Relaxed structures from a DFT study of a 5-layer stack of WSe2 in AbA BcB CaC AbA BaB stacking; sites lettered from the bottom, anions in capitals

They can include metastable forms, forms that only their symmetry keeps from distorting, and reference structures, such as a clean host or a free molecule. Many lattices were held, and may come from another functional.

A free-standing sheet (10 Se and 5 W atoms), relaxed in r2SCAN+rVV10:
15
Lattice="2.8606 -1.6516 0 2.8606 1.6516 0 0 0 44" pbc="T T F"
Se 0 0 7.118
W 1.907 0 8.784
Se 0 0 10.452
Se 1.907 0 13.73
W 3.814 0 15.397
Se 1.907 0 17.065
Se 3.814 0 20.335
W 0 0 22.002
Se 3.814 0 23.67
Se 0 0 26.94
W 1.907 0 28.607
Se 0 0 30.276
Se 1.907 0 33.54
W 0 0 35.209
Se 1.907 0 36.876

A free-standing sheet (10 Se and 5 W atoms), relaxed in rev-vdW-DF2:
15
Lattice="2.857 -1.6495 0 2.857 1.6495 0 0 0 44" pbc="T T F"
Se 0 0 7.193
W 1.905 0 8.879
Se 0 0 10.568
Se 1.905 0 13.753
W 3.809 0 15.44
Se 1.905 0 17.129
Se 3.809 0 20.314
W 0 0 22.001
Se 3.809 0 23.69
Se 0 0 26.875
W 1.905 0 28.562
Se 0 0 30.251
Se 1.905 0 33.427
W 0 0 35.116
Se 1.905 0 36.802

A free-standing sheet (10 Se and 5 W atoms), relaxed in optB86b-vdW:
15
Lattice="2.855 -1.6483 0 2.855 1.6483 0 0 0 44" pbc="T T F"
Se 0 0 7.166
W 1.903 0 8.852
Se 0 0 10.542
Se 1.903 0 13.739
W 3.807 0 15.427
Se 1.903 0 17.116
Se 3.807 0 20.313
W 0 0 22.001
Se 3.807 0 23.691
Se 0 0 26.888
W 1.903 0 28.576
Se 0 0 30.266
Se 1.903 0 33.453
W 0 0 35.142
Se 1.903 0 36.829

A free-standing sheet (10 Se and 5 W atoms), relaxed in LDA:
15
Lattice="2.8167 -1.6262 0 2.8167 1.6262 0 0 0 44" pbc="T T F"
Se 0 0 7.475
W 1.878 0 9.145
Se 0 0 10.818
Se 1.878 0 13.898
W 3.756 0 15.57
Se 1.878 0 17.244
Se 3.756 0 20.331
W 0 0 22.002
Se 3.756 0 23.676
Se 0 0 26.763
W 1.878 0 28.435
Se 0 0 30.109
Se 1.878 0 33.173
W 0 0 34.846
Se 1.878 0 36.517
